Relaxed structures from a DFT study of Ag on Ga's site in GaN (P63mc)

They can include metastable forms and reference structures, such as a clean host or a free molecule. Learned potentials proposed many of the starting structures, and made any amorphous part.

The perfect supercell (150 Ga and 150 N atoms), relaxed in HSE06:
300
Lattice="15.9242 0 0 -7.9621 13.7908 0 0 0 15.534" pbc="T T T"
Ga -0.001 1.839 -0.001
Ga 3.184 1.839 -0.001
Ga 6.369 1.839 -0.001
Ga 9.554 1.839 -0.001
Ga 12.739 1.839 -0.001
Ga -1.593 4.597 -0.001
Ga 1.592 4.597 -0.001
Ga 4.777 4.597 -0.001
Ga 7.961 4.597 -0.001
Ga 11.146 4.597 -0.001
Ga -3.186 7.355 -0.001
Ga -0.001 7.355 -0.001
Ga 3.184 7.355 -0.001
Ga 6.369 7.355 -0.001
Ga 9.554 7.355 -0.001
Ga -4.778 10.113 -0.001
Ga -1.593 10.113 -0.001
Ga 1.592 10.113 -0.001
Ga 4.777 10.113 -0.001
Ga 7.961 10.113 -0.001
Ga -6.37 12.871 -0.001
Ga -3.185 12.871 -0.001
Ga -0.001 12.871 -0.001
Ga 3.184 12.871 -0.001
Ga 6.369 12.871 -0.001
N -0.001 1.839 1.952
N 3.184 1.839 1.952
N 6.369 1.839 1.952
N 9.554 1.839 1.952
N 12.739 1.839 1.952
N -1.593 4.597 1.952
N 1.592 4.597 1.952
N 4.777 4.597 1.952
N 7.961 4.597 1.952
N 11.146 4.597 1.952
N -3.186 7.355 1.952
N -0.001 7.355 1.952
N 3.184 7.355 1.952
N 6.369 7.355 1.952
N 9.554 7.355 1.952
N -4.778 10.113 1.952
N -1.593 10.113 1.952
N 1.592 10.113 1.952
N 4.777 10.113 1.952
N 7.961 10.113 1.952
N -6.37 12.871 1.952
N -3.185 12.871 1.952
N -0.001 12.871 1.952
N 3.184 12.871 1.952
N 6.369 12.871 1.952
Ga 1.592 0.919 2.588
Ga 4.777 0.919 2.588
Ga 7.961 0.919 2.588
Ga 11.146 0.919 2.588
Ga 14.331 0.919 2.588
Ga -0.001 3.678 2.588
Ga 3.184 3.678 2.588
Ga 6.369 3.678 2.588
Ga 9.554 3.678 2.588
Ga 12.739 3.678 2.588
Ga -1.593 6.436 2.588
Ga 1.592 6.436 2.588
Ga 4.777 6.436 2.588
Ga 7.961 6.436 2.588
Ga 11.146 6.436 2.588
Ga -3.185 9.194 2.588
Ga -0.001 9.194 2.588
Ga 3.184 9.194 2.588
Ga 6.369 9.194 2.588
Ga 9.554 9.194 2.588
Ga -4.778 11.952 2.588
Ga -1.593 11.952 2.588
Ga 1.592 11.952 2.588
Ga 4.777 11.952 2.588
Ga 7.961 11.952 2.588
N 1.592 0.919 4.541
N 4.777 0.919 4.541
N 7.961 0.919 4.541
N 11.146 0.919 4.541
N 14.331 0.919 4.541
N -0.001 3.678 4.541
N 3.184 3.678 4.541
N 6.369 3.678 4.541
N 9.554 3.678 4.541
N 12.739 3.678 4.541
N -1.593 6.436 4.541
N 1.592 6.436 4.541
N 4.777 6.436 4.541
N 7.961 6.436 4.541
N 11.146 6.436 4.541
N -3.186 9.194 4.541
N -0.001 9.194 4.541
N 3.184 9.194 4.541
N 6.369 9.194 4.541
N 9.554 9.194 4.541
N -4.778 11.952 4.541
N -1.593 11.952 4.541
N 1.592 11.952 4.541
N 4.777 11.952 4.541
N 7.961 11.952 4.541
Ga -0.001 1.839 5.177
Ga 3.184 1.839 5.177
Ga 6.369 1.839 5.177
Ga 9.554 1.839 5.177
Ga 12.739 1.839 5.177
Ga -1.593 4.597 5.177
Ga 1.592 4.597 5.177
Ga 4.777 4.597 5.177
Ga 7.961 4.597 5.177
Ga 11.146 4.597 5.177
Ga -3.186 7.355 5.177
Ga -0.001 7.355 5.177
Ga 3.184 7.355 5.177
Ga 6.369 7.355 5.177
Ga 9.554 7.355 5.177
Ga -4.778 10.113 5.177
Ga -1.593 10.113 5.177
Ga 1.592 10.113 5.177
Ga 4.777 10.113 5.177
Ga 7.961 10.113 5.177
Ga -6.37 12.871 5.177
Ga -3.185 12.871 5.177
Ga -0.001 12.871 5.177
Ga 3.184 12.871 5.177
Ga 6.369 12.871 5.177
N -0.001 1.839 7.13
N 3.184 1.839 7.13
N 6.369 1.839 7.13
N 9.554 1.839 7.13
N 12.739 1.839 7.13
N -1.593 4.597 7.13
N 1.592 4.597 7.13
N 4.777 4.597 7.13
N 7.961 4.597 7.13
N 11.146 4.597 7.13
N -3.186 7.355 7.13
N -0.001 7.355 7.13
N 3.184 7.355 7.13
N 6.369 7.355 7.13
N 9.554 7.355 7.13
N -4.778 10.113 7.13
N -1.593 10.113 7.13
N 1.592 10.113 7.13
N 4.777 10.113 7.13
N 7.961 10.113 7.13
N -6.37 12.871 7.13
N -3.185 12.871 7.13
N -0.001 12.871 7.13
N 3.184 12.871 7.13
N 6.369 12.871 7.13
Ga 1.592 0.919 7.766
Ga 4.777 0.919 7.766
Ga 7.961 0.919 7.766
Ga 11.146 0.919 7.766
Ga 14.331 0.919 7.766
Ga -0.001 3.678 7.766
Ga 3.184 3.678 7.766
Ga 6.369 3.678 7.766
Ga 9.554 3.678 7.766
Ga 12.739 3.678 7.766
Ga -1.593 6.436 7.766
Ga 1.592 6.436 7.766
Ga 4.777 6.436 7.766
Ga 7.961 6.436 7.766
Ga 11.146 6.436 7.766
Ga -3.185 9.194 7.766
Ga -0.001 9.194 7.766
Ga 3.184 9.194 7.766
Ga 6.369 9.194 7.766
Ga 9.554 9.194 7.766
Ga -4.778 11.952 7.766
Ga -1.593 11.952 7.766
Ga 1.592 11.952 7.766
Ga 4.777 11.952 7.766
Ga 7.961 11.952 7.766
N 1.592 0.919 9.719
N 4.777 0.919 9.719
N 7.961 0.919 9.719
N 11.146 0.919 9.719
N 14.331 0.919 9.719
N -0.001 3.678 9.719
N 3.184 3.678 9.719
N 6.369 3.678 9.719
N 9.554 3.678 9.719
N 12.739 3.678 9.719
N -1.593 6.436 9.719
N 1.592 6.436 9.719
N 4.777 6.436 9.719
N 7.961 6.436 9.719
N 11.146 6.436 9.719
N -3.186 9.194 9.719
N -0.001 9.194 9.719
N 3.184 9.194 9.719
N 6.369 9.194 9.719
N 9.554 9.194 9.719
N -4.778 11.952 9.719
N -1.593 11.952 9.719
N 1.592 11.952 9.719
N 4.777 11.952 9.719
N 7.961 11.952 9.719
Ga -0.001 1.839 10.355
Ga 3.184 1.839 10.355
Ga 6.369 1.839 10.355
Ga 9.554 1.839 10.355
Ga 12.739 1.839 10.355
Ga -1.593 4.597 10.355
Ga 1.592 4.597 10.355
Ga 4.777 4.597 10.355
Ga 7.961 4.597 10.355
Ga 11.146 4.597 10.355
Ga -3.186 7.355 10.355
Ga -0.001 7.355 10.355
Ga 3.184 7.355 10.355
Ga 6.369 7.355 10.355
Ga 9.554 7.355 10.355
Ga -4.778 10.113 10.355
Ga -1.593 10.113 10.355
Ga 1.592 10.113 10.355
Ga 4.777 10.113 10.355
Ga 7.961 10.113 10.355
Ga -6.37 12.871 10.355
Ga -3.185 12.871 10.355
Ga -0.001 12.871 10.355
Ga 3.184 12.871 10.355
Ga 6.369 12.871 10.355
N -0.001 1.839 12.308
N 3.184 1.839 12.308
N 6.369 1.839 12.308
N 9.554 1.839 12.308
N 12.739 1.839 12.308
N -1.593 4.597 12.308
N 1.592 4.597 12.308
N 4.777 4.597 12.308
N 7.961 4.597 12.308
N 11.146 4.597 12.308
N -3.186 7.355 12.308
N -0.001 7.355 12.308
N 3.184 7.355 12.308
N 6.369 7.355 12.308
N 9.554 7.355 12.308
N -4.778 10.113 12.308
N -1.593 10.113 12.308
N 1.592 10.113 12.308
N 4.777 10.113 12.308
N 7.961 10.113 12.308
N -6.37 12.871 12.308
N -3.185 12.871 12.308
N -0.001 12.871 12.308
N 3.184 12.871 12.308
N 6.369 12.871 12.308
Ga 1.592 0.919 12.944
Ga 4.777 0.919 12.944
Ga 7.961 0.919 12.944
Ga 11.146 0.919 12.944
Ga 14.331 0.919 12.944
Ga -0.001 3.678 12.944
Ga 3.184 3.678 12.944
Ga 6.369 3.678 12.944
Ga 9.554 3.678 12.944
Ga 12.739 3.678 12.944
Ga -1.593 6.436 12.944
Ga 1.592 6.436 12.944
Ga 4.777 6.436 12.944
Ga 7.961 6.436 12.944
Ga 11.146 6.436 12.944
Ga -3.186 9.194 12.944
Ga -0.001 9.194 12.944
Ga 3.184 9.194 12.944
Ga 6.369 9.194 12.944
Ga 9.554 9.194 12.944
Ga -4.778 11.952 12.944
Ga -1.593 11.952 12.944
Ga 1.592 11.952 12.944
Ga 4.777 11.952 12.944
Ga 7.961 11.952 12.944
N 1.592 0.919 14.897
N 4.777 0.919 14.897
N 7.961 0.919 14.897
N 11.146 0.919 14.897
N 14.331 0.919 14.897
N -0.001 3.678 14.897
N 3.184 3.678 14.897
N 6.369 3.678 14.897
N 9.554 3.678 14.897
N 12.739 3.678 14.897
N -1.593 6.436 14.897
N 1.592 6.436 14.897
N 4.777 6.436 14.897
N 7.961 6.436 14.897
N 11.146 6.436 14.897
N -3.186 9.194 14.897
N -0.001 9.194 14.897
N 3.184 9.194 14.897
N 6.369 9.194 14.897
N 9.554 9.194 14.897
N -4.778 11.952 14.897
N -1.593 11.952 14.897
N 1.592 11.952 14.897
N 4.777 11.952 14.897
N 7.961 11.952 14.897

A periodic cell (1 Ag, 149 Ga and 150 N atoms, net moment 2 μB), relaxed in HSE06:
300
Lattice="15.9242 0 0 -7.9621 13.7908 0 0 0 15.534" pbc="T T T"
Ga 6.391 1.84 0
Ga 9.544 1.843 0.002
Ga 12.692 1.858 0.016
Ga -1.633 4.628 0.016
Ga 1.619 4.611 0.011
Ga 7.959 4.601 -0.001
Ga 11.133 4.605 0.001
Ga -3.193 7.362 0.002
Ga -0.002 7.356 -0.001
Ga 3.191 7.359 0
Ga 6.37 7.355 -0.001
Ga 9.549 7.356 -0.001
Ga -4.768 10.094 0
Ga 1.593 10.113 -0.001
Ga 4.776 10.106 0
Ga 6.371 12.842 0.011
Ga 3.183 12.873 -0.001
N 3.188 1.839 1.947
N -6.368 12.869 1.947
N -3.184 12.871 1.947
N 6.373 1.842 1.954
N 9.548 1.843 1.955
N 12.72 1.845 1.963
N -1.608 4.61 1.963
N 1.59 4.6 1.958
N 4.774 4.597 1.951
N 7.958 4.6 1.953
N 11.14 4.601 1.955
N -3.192 7.359 1.955
N -0.002 7.356 1.954
N 3.185 7.357 1.953
N 6.367 7.356 1.952
N 9.55 7.357 1.953
N -4.778 10.109 1.954
N -1.593 10.113 1.951
N 1.592 10.113 1.952
N 4.776 10.112 1.953
N 7.96 10.116 1.951
N 0 12.872 1.951
N 3.183 12.873 1.954
N 6.366 12.872 1.958
N -0.03 1.856 2.137
Ga 1.611 0.909 2.59
Ga 4.781 0.918 2.584
Ga 7.959 0.919 2.591
Ga 11.132 0.919 2.595
Ga 14.29 0.911 2.615
Ga -0.013 3.719 2.615
Ga 3.183 3.674 2.588
Ga 6.368 3.679 2.588
Ga 9.548 3.68 2.591
Ga 12.73 3.683 2.6
Ga -1.6 6.449 2.595
Ga 1.593 6.442 2.591
Ga 4.776 6.436 2.588
Ga 7.959 6.438 2.589
Ga 11.141 6.44 2.591
Ga -3.186 9.197 2.591
Ga -0.001 9.196 2.588
Ga 3.184 9.195 2.59
Ga 6.369 9.195 2.588
Ga 9.552 9.195 2.588
Ga -4.775 11.95 2.584
Ga 4.772 11.949 2.591
Ga -1.593 11.952 2.584
Ga 1.59 11.952 2.588
Ga 7.965 11.955 2.588
N 1.594 0.919 4.547
N 4.777 0.92 4.538
N 7.96 0.919 4.543
N 11.14 0.92 4.547
N 3.182 3.679 4.542
N 6.368 3.679 4.541
N 9.551 3.679 4.543
N -1.596 6.441 4.547
N 1.592 6.44 4.543
N 4.776 6.437 4.541
N 7.96 6.437 4.542
N 11.144 6.438 4.543
N -3.186 9.196 4.543
N -0.001 9.195 4.541
N 3.183 9.195 4.542
N 6.368 9.195 4.541
N 9.552 9.195 4.541
N -4.778 11.952 4.538
N -1.593 11.952 4.538
N 1.591 11.952 4.541
N 4.774 11.951 4.543
N 7.959 11.954 4.542
N 14.315 0.915 4.565
N -0.005 3.695 4.565
N 12.735 3.68 4.551
Ga -0.006 1.842 5.171
Ga 3.187 1.84 5.177
Ga 6.368 1.84 5.175
Ga 9.549 1.841 5.18
Ga 12.728 1.842 5.19
Ga -1.601 4.605 5.19
Ga 1.595 4.603 5.185
Ga 4.776 4.598 5.175
Ga 7.959 4.599 5.178
Ga 11.141 4.601 5.181
Ga -3.189 7.359 5.18
Ga -0.001 7.358 5.18
Ga 3.185 7.357 5.178
Ga 6.368 7.356 5.177
Ga 9.551 7.357 5.178
Ga -4.779 10.114 5.175
Ga -1.593 10.115 5.177
Ga 1.591 10.114 5.178
Ga 4.775 10.112 5.178
Ga 7.96 10.113 5.175
Ga -6.37 12.869 5.177
Ga -3.185 12.871 5.172
Ga -0.002 12.871 5.177
Ga 3.181 12.871 5.18
Ga 6.365 12.866 5.185
N -0.002 1.84 7.128
N 3.186 1.84 7.129
N 6.37 1.84 7.127
N 9.552 1.84 7.132
N 12.735 1.841 7.139
N -1.596 4.6 7.139
N 1.592 4.6 7.135
N 4.778 4.599 7.127
N 7.96 4.598 7.13
N 11.143 4.599 7.132
N -3.187 7.356 7.132
N -0.001 7.357 7.132
N 3.184 7.356 7.131
N 6.368 7.356 7.13
N 9.552 7.356 7.13
N -4.778 10.112 7.127
N -1.592 10.114 7.13
N 1.592 10.114 7.131
N 4.776 10.113 7.131
N 7.961 10.112 7.127
N -6.37 12.87 7.129
N -3.184 12.871 7.124
N 0 12.871 7.13
N 3.183 12.871 7.132
N 6.367 12.87 7.135
Ga 1.591 0.92 7.761
Ga 4.779 0.918 7.76
Ga 7.961 0.919 7.765
Ga 11.143 0.919 7.768
Ga 14.332 0.92 7.766
Ga -0.001 3.677 7.766
Ga 3.187 3.679 7.762
Ga 6.369 3.678 7.765
Ga 9.552 3.679 7.767
Ga 12.734 3.681 7.769
Ga -1.594 6.44 7.768
Ga 1.592 6.439 7.768
Ga 4.777 6.436 7.766
Ga 7.96 6.437 7.766
Ga 11.144 6.438 7.767
Ga -3.186 9.195 7.765
Ga -0.001 9.195 7.767
Ga 3.184 9.194 7.767
Ga 6.369 9.194 7.766
Ga 9.554 9.195 7.764
Ga 7.961 11.95 7.762
Ga -4.775 11.951 7.76
Ga -1.593 11.952 7.765
Ga 1.591 11.952 7.767
Ga 4.774 11.951 7.768
N 1.595 0.918 9.715
N 4.784 0.916 9.71
N 7.964 0.919 9.717
N 11.145 0.918 9.719
N 14.333 0.92 9.721
N 0 3.677 9.721
N 3.188 3.681 9.711
N 6.37 3.678 9.717
N 9.553 3.678 9.719
N 12.736 3.68 9.718
N -1.592 6.438 9.719
N 1.592 6.438 9.719
N 4.777 6.436 9.718
N 7.961 6.436 9.719
N 11.146 6.436 9.719
N -3.183 9.193 9.717
N 0.001 9.193 9.72
N 3.185 9.194 9.72
N 6.369 9.194 9.718
N 9.554 9.194 9.717
N -4.771 11.948 9.71
N 7.961 11.948 9.711
N -1.591 11.951 9.718
N 1.593 11.952 9.72
N 4.775 11.951 9.719
Ga 3.194 1.841 10.339
Ga 12.736 1.841 10.348
Ga -1.596 4.599 10.348
Ga 1.597 4.598 10.347
Ga -6.366 12.862 10.339
Ga 6.371 12.867 10.347
Ga 0.005 1.836 10.354
Ga 6.372 1.838 10.352
Ga 9.553 1.84 10.355
Ga 4.779 4.597 10.354
Ga 7.961 4.598 10.354
Ga 11.144 4.599 10.356
Ga -3.186 7.356 10.355
Ga 0 7.355 10.357
Ga 3.186 7.355 10.355
Ga 6.369 7.355 10.355
Ga 9.553 7.356 10.354
Ga -4.776 10.112 10.352
Ga -1.592 10.113 10.354
Ga 1.592 10.113 10.355
Ga 4.777 10.112 10.355
Ga 7.962 10.112 10.354
Ga -3.184 12.871 10.353
Ga 0 12.871 10.354
Ga 3.185 12.871 10.357
N 0.012 1.832 12.319
N 3.209 1.847 12.279
N 6.378 1.84 12.302
N 9.556 1.841 12.306
N 12.734 1.844 12.299
N -1.6 4.599 12.299
N 1.599 4.598 12.3
N 4.78 4.599 12.307
N 7.962 4.598 12.307
N 11.144 4.599 12.309
N -3.186 7.353 12.306
N 0 7.353 12.31
N 3.186 7.355 12.308
N 6.369 7.355 12.308
N 9.553 7.355 12.307
N -4.774 10.106 12.302
N -1.591 10.111 12.307
N 1.593 10.113 12.308
N 4.778 10.113 12.308
N 7.962 10.11 12.307
N -6.365 12.847 12.279
N -3.182 12.87 12.305
N 0.003 12.871 12.307
N 3.187 12.872 12.31
N 6.372 12.866 12.3
Ga 1.637 0.894 12.919
Ga 4.786 0.919 12.943
Ga 7.965 0.919 12.942
Ga 11.145 0.921 12.944
Ga 14.327 0.917 12.914
Ga -0.001 3.683 12.914
Ga 3.189 3.672 12.938
Ga 6.371 3.676 12.942
Ga 9.552 3.678 12.943
Ga 12.736 3.68 12.943
Ga -1.595 6.436 12.944
Ga 1.594 6.434 12.943
Ga 4.778 6.435 12.943
Ga 7.961 6.436 12.942
Ga 11.145 6.437 12.943
Ga -3.183 9.191 12.942
Ga 0.001 9.193 12.944
Ga 3.185 9.193 12.942
Ga 6.371 9.193 12.943
Ga 9.556 9.193 12.942
Ga -4.772 11.944 12.943
Ga -1.59 11.951 12.943
Ga 1.594 11.952 12.944
Ga 4.779 11.951 12.943
Ga 7.969 11.951 12.938
N 1.816 0.79 14.801
N 14.162 0.849 14.852
N 4.833 0.914 14.892
N 7.972 0.916 14.894
N 11.122 0.92 14.897
N 3.189 3.673 14.895
N 6.373 3.679 14.896
N 9.549 3.68 14.898
N 12.725 3.686 14.9
N -0.024 3.859 14.852
N 1.598 6.446 14.897
N 4.778 6.436 14.897
N 7.96 6.437 14.896
N 11.142 6.439 14.898
N -1.605 6.457 14.897
N -3.177 9.187 14.894
N 0.004 9.192 14.897
N 3.185 9.194 14.896
N 6.37 9.193 14.897
N 9.555 9.19 14.896
N -4.745 11.906 14.892
N -1.581 11.946 14.895
N 1.595 11.95 14.897
N 4.771 11.942 14.897
N 7.969 11.951 14.895
Ag 0.058 1.805 15.521
Ga 3.228 1.82 15.519
Ga 4.781 4.595 15.531
Ga -1.59 10.111 15.531
Ga 7.965 10.111 15.531
Ga -6.332 12.844 15.519
Ga -3.177 12.867 15.523
Ga 0.003 12.87 15.531

A periodic cell (1 Ag, 149 Ga and 150 N atoms, net moment 2 μB), relaxed in HSE06:
300
Lattice="15.9242 0 0 -7.9621 13.7908 0 0 0 15.534" pbc="T T T"
Ga 3.208 1.849 0.008
Ga 6.376 1.841 0.001
Ga 9.547 1.841 0.001
Ga 12.715 1.849 0.008
Ga -1.614 4.612 0.008
Ga 1.612 4.612 0.008
Ga 4.781 4.599 0
Ga 7.961 4.599 0
Ga 11.142 4.599 0
Ga -3.191 7.36 0.001
Ga -0.001 7.357 -0.001
Ga 3.19 7.36 0.001
Ga 6.371 7.354 0
Ga 9.552 7.354 0
Ga -4.776 10.106 0.001
Ga -1.592 10.114 -0.001
Ga 1.591 10.114 -0.001
Ga 4.775 10.106 0.001
Ga 7.961 10.109 0
Ga -6.367 12.846 0.008
Ga 6.366 12.846 0.008
Ga -3.184 12.87 -0.001
Ga -0.001 12.871 -0.001
Ga 3.182 12.87 -0.001
Ag -0.001 1.839 0.08
N 3.184 1.836 1.957
N 6.37 1.84 1.953
N 9.552 1.84 1.953
N 12.739 1.837 1.957
N -1.591 4.598 1.957
N 1.59 4.598 1.957
N 4.775 4.596 1.953
N 7.961 4.597 1.952
N 11.148 4.596 1.953
N -3.187 7.356 1.953
N -0.001 7.355 1.952
N 3.185 7.356 1.953
N 6.369 7.355 1.952
N 9.553 7.355 1.952
N -4.778 10.112 1.953
N -1.593 10.113 1.952
N 1.592 10.113 1.952
N 4.776 10.112 1.953
N 7.961 10.116 1.953
N -6.368 12.873 1.957
N -3.185 12.871 1.952
N -0.001 12.872 1.952
N 3.184 12.871 1.952
N 6.367 12.873 1.957
N -0.001 1.839 2.232
Ga 1.601 0.914 2.639
Ga 4.779 0.919 2.591
Ga 7.961 0.919 2.589
Ga 11.144 0.919 2.591
Ga 14.322 0.914 2.639
Ga -0.001 3.689 2.639
Ga 3.18 3.675 2.595
Ga 6.369 3.678 2.589
Ga 9.554 3.678 2.589
Ga 12.742 3.675 2.595
Ga -1.594 6.438 2.591
Ga 1.593 6.438 2.591
Ga 4.777 6.435 2.589
Ga 7.961 6.436 2.589
Ga 11.146 6.435 2.589
Ga -3.185 9.194 2.589
Ga -0.001 9.194 2.588
Ga 3.184 9.194 2.589
Ga 6.37 9.194 2.589
Ga 9.553 9.194 2.589
Ga -4.777 11.95 2.591
Ga -1.593 11.952 2.588
Ga 1.591 11.952 2.588
Ga 4.775 11.95 2.591
Ga 7.961 11.956 2.595
N 4.782 0.919 4.543
N 7.961 0.919 4.541
N 11.141 0.919 4.543
N 3.184 3.678 4.548
N 6.37 3.678 4.541
N 9.553 3.678 4.541
N 12.739 3.678 4.548
N -1.596 6.441 4.543
N 1.594 6.441 4.543
N 4.777 6.437 4.541
N 7.961 6.436 4.541
N 11.146 6.437 4.541
N -3.185 9.194 4.541
N -0.001 9.195 4.541
N 3.183 9.194 4.541
N 6.369 9.193 4.541
N 9.554 9.193 4.541
N -4.775 11.947 4.543
N 4.774 11.947 4.543
N -1.592 11.952 4.541
N 1.591 11.952 4.541
N 7.961 11.952 4.548
N 1.616 0.905 4.591
N 14.307 0.905 4.591
N -0.001 3.706 4.591
Ga -0.001 1.839 5.158
Ga 3.195 1.839 5.194
Ga 6.372 1.839 5.177
Ga 9.551 1.839 5.177
Ga 12.728 1.839 5.194
Ga -1.599 4.606 5.194
Ga 1.597 4.606 5.194
Ga 4.778 4.598 5.177
Ga 7.961 4.598 5.177
Ga 11.145 4.598 5.177
Ga -3.187 7.357 5.177
Ga -0.001 7.357 5.177
Ga 3.186 7.357 5.177
Ga 6.369 7.355 5.177
Ga 9.553 7.355 5.177
Ga -4.777 10.111 5.177
Ga -1.593 10.114 5.177
Ga 1.591 10.114 5.177
Ga 4.776 10.111 5.177
Ga 7.961 10.111 5.177
Ga -6.366 12.862 5.194
Ga -3.184 12.871 5.177
Ga -0.001 12.871 5.177
Ga 3.183 12.871 5.177
Ga 6.364 12.862 5.194
N -0.001 1.839 7.127
N 3.192 1.842 7.142
N 6.371 1.84 7.13
N 9.551 1.84 7.13
N 12.731 1.842 7.142
N -1.599 4.603 7.142
N 1.598 4.603 7.142
N 4.781 4.6 7.129
N 7.961 4.598 7.13
N 11.142 4.6 7.129
N -3.187 7.357 7.13
N -0.001 7.357 7.129
N 3.186 7.357 7.13
N 6.37 7.355 7.13
N 9.553 7.355 7.13
N -4.777 10.111 7.13
N -1.593 10.113 7.13
N 1.592 10.113 7.13
N 4.776 10.111 7.13
N 7.961 10.108 7.129
N -6.369 12.863 7.142
N -3.184 12.87 7.129
N -0.001 12.871 7.13
N 3.182 12.87 7.129
N 6.367 12.863 7.142
Ga 1.592 0.92 7.756
Ga 4.782 0.918 7.767
Ga 7.961 0.919 7.766
Ga 11.141 0.918 7.767
Ga 14.331 0.92 7.756
Ga -0.001 3.677 7.756
Ga 3.19 3.681 7.766
Ga 6.37 3.678 7.766
Ga 9.553 3.678 7.766
Ga 12.732 3.681 7.766
Ga -1.594 6.441 7.767
Ga 1.593 6.441 7.767
Ga 4.778 6.437 7.766
Ga 7.961 6.436 7.766
Ga 11.145 6.437 7.766
Ga -3.185 9.194 7.766
Ga -0.001 9.195 7.766
Ga 3.184 9.194 7.766
Ga 6.369 9.193 7.766
Ga 9.554 9.193 7.766
Ga -4.774 11.948 7.767
Ga 4.772 11.948 7.767
Ga 7.961 11.945 7.766
Ga -1.592 11.952 7.766
Ga 1.591 11.952 7.766
N 1.595 0.918 9.712
N 4.783 0.916 9.717
N 7.961 0.919 9.719
N 11.14 0.916 9.717
N 14.328 0.918 9.712
N -0.001 3.682 9.712
N 3.191 3.681 9.714
N 6.37 3.678 9.719
N 9.553 3.678 9.719
N 12.732 3.681 9.714
N -1.594 6.443 9.717
N 1.592 6.443 9.717
N 4.777 6.437 9.719
N 7.961 6.436 9.719
N 11.146 6.437 9.719
N -3.185 9.194 9.719
N -0.001 9.195 9.719
N 3.184 9.194 9.719
N 6.369 9.193 9.719
N 9.554 9.193 9.719
N -4.772 11.948 9.717
N 4.771 11.948 9.717
N 7.961 11.945 9.714
N -1.592 11.951 9.719
N 1.591 11.951 9.719
Ga -0.001 1.839 10.331
Ga 3.191 1.842 10.337
Ga 12.732 1.842 10.337
Ga -1.599 4.602 10.337
Ga 1.598 4.602 10.337
Ga -6.369 12.864 10.337
Ga 6.368 12.864 10.337
Ga 6.371 1.839 10.355
Ga 9.552 1.839 10.355
Ga 4.779 4.599 10.355
Ga 7.961 4.597 10.355
Ga 11.143 4.599 10.355
Ga -3.187 7.357 10.355
Ga -0.001 7.357 10.355
Ga 3.185 7.357 10.355
Ga 6.369 7.355 10.355
Ga 9.554 7.355 10.355
Ga -4.777 10.112 10.355
Ga -1.593 10.113 10.355
Ga 1.592 10.113 10.355
Ga 4.776 10.112 10.355
Ga 7.961 10.11 10.355
Ga -3.184 12.87 10.355
Ga -0.001 12.871 10.355
Ga 3.182 12.871 10.355
N -0.001 1.839 12.29
N 3.195 1.846 12.285
N 6.371 1.84 12.308
N 9.552 1.84 12.308
N 12.727 1.846 12.285
N -1.605 4.603 12.285
N 1.604 4.603 12.285
N 4.779 4.599 12.309
N 7.961 4.598 12.308
N 11.143 4.599 12.309
N -3.187 7.356 12.308
N -0.001 7.355 12.309
N 3.186 7.356 12.308
N 6.369 7.355 12.308
N 9.553 7.355 12.308
N -4.778 10.111 12.308
N -1.593 10.113 12.308
N 1.592 10.113 12.308
N 4.776 10.111 12.308
N 7.961 10.11 12.309
N -6.371 12.858 12.285
N -3.186 12.872 12.309
N -0.001 12.871 12.308
N 3.185 12.872 12.309
N 6.37 12.858 12.285
Ga 1.602 0.914 12.886
Ga 4.777 0.921 12.939
Ga 7.961 0.919 12.942
Ga 11.146 0.921 12.939
Ga 14.321 0.914 12.886
Ga -0.001 3.689 12.886
Ga 3.185 3.678 12.935
Ga 6.37 3.678 12.943
Ga 9.553 3.678 12.943
Ga 12.738 3.678 12.935
Ga -1.595 6.435 12.939
Ga 1.593 6.435 12.939
Ga 4.777 6.436 12.943
Ga 7.961 6.436 12.943
Ga 11.146 6.436 12.943
Ga -3.185 9.194 12.942
Ga -0.001 9.194 12.944
Ga 3.184 9.194 12.942
Ga 6.369 9.193 12.943
Ga 9.554 9.193 12.943
Ga -4.779 11.951 12.939
Ga -1.593 11.952 12.944
Ga 1.592 11.952 12.944
Ga 4.778 11.951 12.939
Ga 7.961 11.951 12.935
N 1.733 0.838 14.802
N 14.189 0.838 14.802
N -0.001 3.841 14.802
N 4.79 0.919 14.895
N 7.961 0.918 14.896
N 11.133 0.919 14.895
N 3.187 3.679 14.894
N 6.371 3.678 14.897
N 9.552 3.678 14.897
N 12.736 3.679 14.894
N -1.599 6.448 14.895
N 1.598 6.448 14.895
N 4.778 6.437 14.897
N 7.961 6.436 14.897
N 11.145 6.437 14.897
N -3.184 9.195 14.896
N -0.001 9.195 14.897
N 3.183 9.195 14.896
N 6.369 9.192 14.897
N 9.554 9.192 14.897
N -4.771 11.941 14.895
N 4.769 11.941 14.895
N 7.961 11.949 14.894
N -1.592 11.952 14.897
N 1.591 11.952 14.897
